Relaxed structures: Cccm SrGa2Te4(110) on R-3m GaGeTe(0001)

1 cell of SrGa2Te4(110) on 6 of GaGeTe(0001), with [1-10] along [10-10]; the film is strained by +4.2% and +3.8% in the plane and −1.8% along its normal. The learned potential PET-MAD placed the film on the substrate, for up to three pairs of terminations. DFT then relaxed up to 6 Å on each side of the interface, with the rest of the substrate held and the rest of the film rigid, and the same atoms of each slab alone.

The interface (40 Ga, 24 Ge, 8 Sr and 56 Te atoms), relaxed in r2SCAN+rVV10:
128
Lattice="0 7.0215 0 -12.1616 0 0 0 0 60.48" pbc="T T F"
Te -12.154 0.002 7.375
Te -8.1 0.002 7.375
Te -4.046 0.002 7.375
Te -10.127 3.513 7.375
Te -6.073 3.513 7.375
Te -2.019 3.513 7.375
Ga -10.128 1.173 8.632
Ga -6.074 1.173 8.632
Ga -2.021 1.173 8.632
Ga -12.155 4.684 8.632
Ga -8.101 4.684 8.632
Ga -4.047 4.684 8.632
Ge -10.134 1.17 11.055
Ge -6.08 1.17 11.055
Ge -2.026 1.17 11.055
Ge -8.107 4.681 11.055
Ge -4.053 4.681 11.055
Ge 0.001 4.681 11.055
Ge -8.108 2.341 11.867
Ge -4.054 2.341 11.867
Ge 0 2.341 11.867
Ge -10.135 5.851 11.867
Ge -6.081 5.851 11.867
Ge -2.027 5.851 11.867
Ga -8.108 2.341 14.291
Ga -4.054 2.341 14.291
Ga 0 2.341 14.291
Ga -10.135 5.851 14.291
Ga -6.081 5.851 14.291
Ga -2.027 5.851 14.291
Te -8.108 0 15.551
Te -4.054 0 15.551
Te 0 0 15.551
Te -10.135 3.511 15.551
Te -6.081 3.511 15.551
Te -2.027 3.511 15.551
Te -8.108 2.341 19.117
Te -4.054 2.341 19.117
Te 0 2.341 19.117
Te -10.135 5.851 19.117
Te -6.081 5.851 19.117
Te -2.027 5.851 19.117
Ga -8.108 0 20.377
Ga -4.054 0 20.377
Ga 0 0 20.377
Ga -10.135 3.511 20.377
Ga -6.081 3.511 20.377
Ga -2.027 3.511 20.377
Ge -8.108 0 22.801
Ge -4.054 0 22.801
Ge 0 0 22.801
Ge -10.135 3.511 22.801
Ge -6.081 3.511 22.801
Ge -2.027 3.511 22.801
Ge -10.134 1.166 23.601
Ge -6.081 1.166 23.608
Ge -2.028 1.164 23.605
Ge -12.16 4.671 23.582
Ge -8.112 4.671 23.594
Ge -4.052 4.679 23.59
Ga -10.138 1.166 26.031
Ga -6.076 1.176 26.043
Ga -2.033 1.169 26.037
Ga -8.129 4.663 26.02
Ga -4.049 4.677 26.009
Ga -0.006 4.673 26
Te -6.099 5.827 27.248
Te -8.114 2.329 27.312
Te -0.002 2.338 27.292
Te -4.05 2.364 27.294
Te -10.155 5.838 27.272
Te -2.01 5.831 27.268
Te -4.306 6.838 30.241
Te -8.341 5.324 31.021
Ga -8.207 0.632 31.847
Ga -2.795 1.005 31.757
Te -2.186 3.524 32.067
Sr -5.258 5.17 32.905
Te -6.167 1.748 32.985
Te -10.262 1.765 32.971
Sr -11.078 5.239 33.127
Te -2.004 6.933 33.998
Ga -2.056 2.511 34.528
Ga -8.183 2.587 34.473
Te -8.165 5.231 34.824
Te -4.128 3.508 35.893
Te -0.008 3.498 35.895
Te -8.149 1.779 36.979
Ga -8.15 4.44 37.309
Ga -2.068 4.489 37.259
Te -2.086 0.059 37.819
Te -10.221 5.258 38.749
Sr -11.19 1.733 38.752
Sr -5.107 1.737 38.753
Te -6.075 5.235 38.756
Te -2.05 3.414 39.692
Ga -8.147 6.054 40.195
Ga -2.066 6.003 40.252
Te -8.152 1.694 40.526
Te -4.128 7.003 41.614
Te -0.008 6.993 41.616
Te -8.149 5.274 42.7
Ga -8.15 0.914 43.03
Ga -2.068 0.963 42.98
Te -2.086 3.554 43.539
Te -10.221 1.732 44.47
Te -6.075 1.709 44.477
Sr -11.19 5.228 44.473
Sr -5.107 5.232 44.474
Te -2.05 6.909 45.413
Ga -8.147 2.527 45.915
Ga -2.066 2.477 45.972
Te -8.152 5.189 46.246
Te -4.128 3.477 47.335
Te -0.008 3.467 47.337
Te -8.162 1.716 48.403
Ga -8.134 4.35 48.728
Ga -2.072 4.477 48.681
Te -2.1 0.054 49.267
Sr -5.22 1.746 50.049
Te -6.01 5.2 50.159
Te -10.127 5.204 50.256
Sr -11.094 1.737 50.419
Te -1.966 3.436 51.128
Ga -8.048 6.331 51.294
Ga -1.361 5.95 51.52
Te -7.899 1.595 52.222
Te -12.126 0.137 53.118

The strained slab of Cccm SrGa2Te4(110) alone (16 Ga, 8 Sr and 32 Te atoms), relaxed in r2SCAN+rVV10:
56
Lattice="0 7.0215 0 -12.1616 0 0 0 0 38.4" pbc="T T F"
Te -4.186 6.835 7.695
Te -8.382 5.338 8.602
Ga -2.788 0.989 9.302
Ga -8.232 0.619 9.48
Te -2.188 3.506 9.679
Sr -5.226 5.204 10.398
Te -6.168 1.748 10.555
Te -10.271 1.754 10.618
Sr -11.081 5.234 10.747
Te -2.032 6.915 11.561
Ga -2.064 2.485 12.127
Ga -8.166 2.579 12.074
Te -8.139 5.218 12.412
Te -4.126 3.492 13.484
Te -0.007 3.482 13.486
Te -8.148 1.764 14.57
Ga -2.067 4.473 14.85
Ga -8.149 4.424 14.899
Te -2.084 0.044 15.409
Sr -11.188 1.717 16.342
Sr -5.105 1.722 16.343
Te -10.219 5.243 16.339
Te -6.074 5.219 16.346
Te -2.049 3.398 17.282
Ga -8.145 6.038 17.785
Ga -2.064 5.987 17.842
Te -8.15 1.678 18.116
Te -4.126 6.987 19.205
Te -0.007 6.978 19.207
Te -8.148 5.259 20.291
Ga -8.149 0.898 20.62
Ga -2.067 0.947 20.57
Te -2.084 3.539 21.13
Te -10.219 1.717 22.06
Te -6.074 1.693 22.067
Sr -11.188 5.212 22.063
Sr -5.105 5.217 22.064
Te -2.049 6.894 23.003
Ga -8.145 2.512 23.506
Ga -2.064 2.461 23.563
Te -8.15 5.173 23.837
Te -4.126 3.461 24.926
Te -0.007 3.451 24.928
Te -8.16 1.7 25.993
Ga -8.132 4.334 26.318
Ga -2.07 4.462 26.272
Te -2.098 0.038 26.857
Sr -5.218 1.73 27.639
Te -6.009 5.184 27.749
Te -10.125 5.189 27.846
Sr -11.092 1.722 28.01
Te -1.964 3.421 28.719
Ga -8.046 6.315 28.885
Ga -1.359 5.935 29.111
Te -7.897 1.579 29.812
Te -12.125 0.121 30.709

The interface (40 Ga, 24 Ge, 8 Sr and 56 Te atoms), relaxed in r2SCAN+rVV10:
128
Lattice="0 7.0215 0 -12.1616 0 0 0 0 60.48" pbc="T T F"
Te -12.154 0.002 7.268
Te -8.1 0.002 7.268
Te -4.046 0.002 7.268
Te -10.127 3.513 7.268
Te -6.073 3.513 7.268
Te -2.019 3.513 7.268
Ga -10.128 1.173 8.525
Ga -6.074 1.173 8.525
Ga -2.021 1.173 8.525
Ga -12.155 4.684 8.525
Ga -8.101 4.684 8.525
Ga -4.047 4.684 8.525
Ge -10.134 1.17 10.948
Ge -6.08 1.17 10.948
Ge -2.026 1.17 10.948
Ge -8.107 4.681 10.948
Ge -4.053 4.681 10.948
Ge 0.001 4.681 10.948
Ge -8.108 2.341 11.76
Ge -4.054 2.341 11.76
Ge 0 2.341 11.76
Ge -10.135 5.851 11.76
Ge -6.081 5.851 11.76
Ge -2.027 5.851 11.76
Ga -8.108 2.341 14.184
Ga -4.054 2.341 14.184
Ga 0 2.341 14.184
Ga -10.135 5.851 14.184
Ga -6.081 5.851 14.184
Ga -2.027 5.851 14.184
Te -8.108 0 15.444
Te -4.054 0 15.444
Te 0 0 15.444
Te -10.135 3.511 15.444
Te -6.081 3.511 15.444
Te -2.027 3.511 15.444
Te -8.108 2.341 19.01
Te -4.054 2.341 19.01
Te 0 2.341 19.01
Te -10.135 5.851 19.01
Te -6.081 5.851 19.01
Te -2.027 5.851 19.01
Ga -8.108 0 20.27
Ga -4.054 0 20.27
Ga 0 0 20.27
Ga -10.135 3.511 20.27
Ga -6.081 3.511 20.27
Ga -2.027 3.511 20.27
Ge -8.108 0 22.694
Ge -4.054 0 22.694
Ge 0 0 22.694
Ge -10.135 3.511 22.694
Ge -6.081 3.511 22.694
Ge -2.027 3.511 22.694
Ge -10.138 1.166 23.48
Ge -6.074 1.159 23.486
Ge -2.032 1.159 23.478
Ge -12.157 4.678 23.506
Ge -8.11 4.677 23.487
Ge -4.055 4.677 23.5
Ga -10.147 1.208 25.9
Ga -6.043 1.157 25.909
Ga -2.041 1.168 25.895
Ga -8.08 4.686 25.915
Ga -4.044 4.652 25.934
Ga -0.049 4.664 25.947
Te -8.076 2.322 27.124
Te -4.043 2.322 27.201
Te -0.036 2.316 27.175
Te -6.076 5.843 27.199
Te -10.127 5.879 27.16
Te -2.045 5.86 27.203
Te -9.877 2.981 30.105
Sr -9.052 6.672 30.525
Te -6.048 0.986 30.708
Ga -11.531 3.898 31.691
Te -0.039 6.384 31.764
Ga -6.091 3 32.142
Te -4.058 4.454 32.884
Te -8.054 4.578 32.998
Te -12.149 2.985 34.023
Ga -5.98 5.578 34.277
Ga -0.022 5.675 34.319
Te -6.052 1.14 34.845
Sr -9.135 2.893 35.805
Sr -3.057 2.889 35.804
Te -10.104 6.391 35.808
Te -2.088 6.415 35.8
Te -6.079 4.57 36.744
Ga -0.014 0.188 37.246
Ga -6.094 0.138 37.303
Te -0.019 2.85 37.577
Te -8.156 1.138 38.666
Te -4.037 1.128 38.668
Te -0.016 6.431 39.752
Ga -6.097 2.119 40.032
Ga -0.017 2.07 40.082
Te -6.114 4.711 40.591
Te -10.104 2.865 41.529
Te -2.088 2.888 41.521
Sr -9.135 6.388 41.525
Sr -3.057 6.384 41.525
Te -6.079 1.044 42.465
Ga -6.094 3.633 43.024
Ga -0.014 3.683 42.967
Te -0.019 6.345 43.298
Te -8.156 4.633 44.387
Te -4.037 4.623 44.389
Te -0.016 2.904 45.473
Ga -6.097 5.614 45.753
Ga -0.017 5.565 45.803
Te -6.114 1.184 46.312
Sr -9.135 2.862 47.246
Sr -3.057 2.858 47.245
Te -10.104 6.36 47.249
Te -2.088 6.384 47.242
Te -6.105 4.599 48.208
Ga -0.004 0.11 48.713
Ga -6.202 0.165 48.76
Te -0.097 2.793 49.092
Te -4.135 1.201 50.07
Te -8.167 1.257 50.124
Ga -6.159 2.72 50.883
Te -12.133 6.357 51.23
Ga -0.686 1.815 51.429
Sr -3.127 5.639 52.084
Te -6.202 4.699 52.345
Te -2.123 2.663 53.232

The strained slab of Cccm SrGa2Te4(110) alone (16 Ga, 8 Sr and 32 Te atoms), relaxed in r2SCAN+rVV10:
56
Lattice="0 7.0215 0 -12.1616 0 0 0 0 38.4" pbc="T T F"
Te -10.277 2.73 7.492
Te -6.09 1.002 8.471
Ga -11.481 3.904 9.243
Te -0.003 6.381 9.492
Sr -9.072 0.716 9.736
Ga -5.967 3.107 9.698
Te -8.088 4.491 10.588
Te -4.032 4.568 10.588
Te -12.081 2.954 11.645
Ga -6.05 5.527 11.956
Ga -0.042 5.628 11.987
Te -6.165 1.108 12.495
Sr -9.145 2.912 13.485
Sr -3.066 2.907 13.484
Te -10.114 6.409 13.488
Te -2.098 6.433 13.48
Te -6.089 4.589 14.424
Ga -0.024 0.207 14.926
Ga -6.104 0.156 14.983
Te -0.029 2.868 15.257
Te -4.047 1.146 16.348
Te -8.166 1.156 16.346
Te -0.026 6.449 17.432
Ga -6.107 2.137 17.712
Ga -0.027 2.088 17.762
Te -6.124 4.729 18.271
Te -10.114 2.883 19.209
Te -2.098 2.907 19.201
Sr -9.145 6.407 19.205
Sr -3.066 6.402 19.204
Te -6.089 1.062 20.145
Ga -0.024 3.702 20.647
Ga -6.104 3.651 20.704
Te -0.029 6.363 20.978
Te -4.047 4.641 22.069
Te -8.166 4.651 22.067
Te -0.026 2.923 23.153
Ga -6.107 5.632 23.433
Ga -0.027 5.583 23.482
Te -6.124 1.203 23.992
Sr -9.145 2.881 24.926
Sr -3.066 2.876 24.925
Te -10.114 6.378 24.929
Te -2.098 6.402 24.922
Te -6.114 4.617 25.888
Ga -0.014 0.128 26.393
Ga -6.212 0.183 26.44
Te -0.106 2.811 26.772
Te -4.145 1.219 27.75
Te -8.177 1.275 27.804
Ga -6.169 2.738 28.563
Te -12.143 6.375 28.91
Ga -0.695 1.834 29.108
Sr -3.137 5.657 29.764
Te -6.212 4.718 30.025
Te -2.133 2.681 30.912
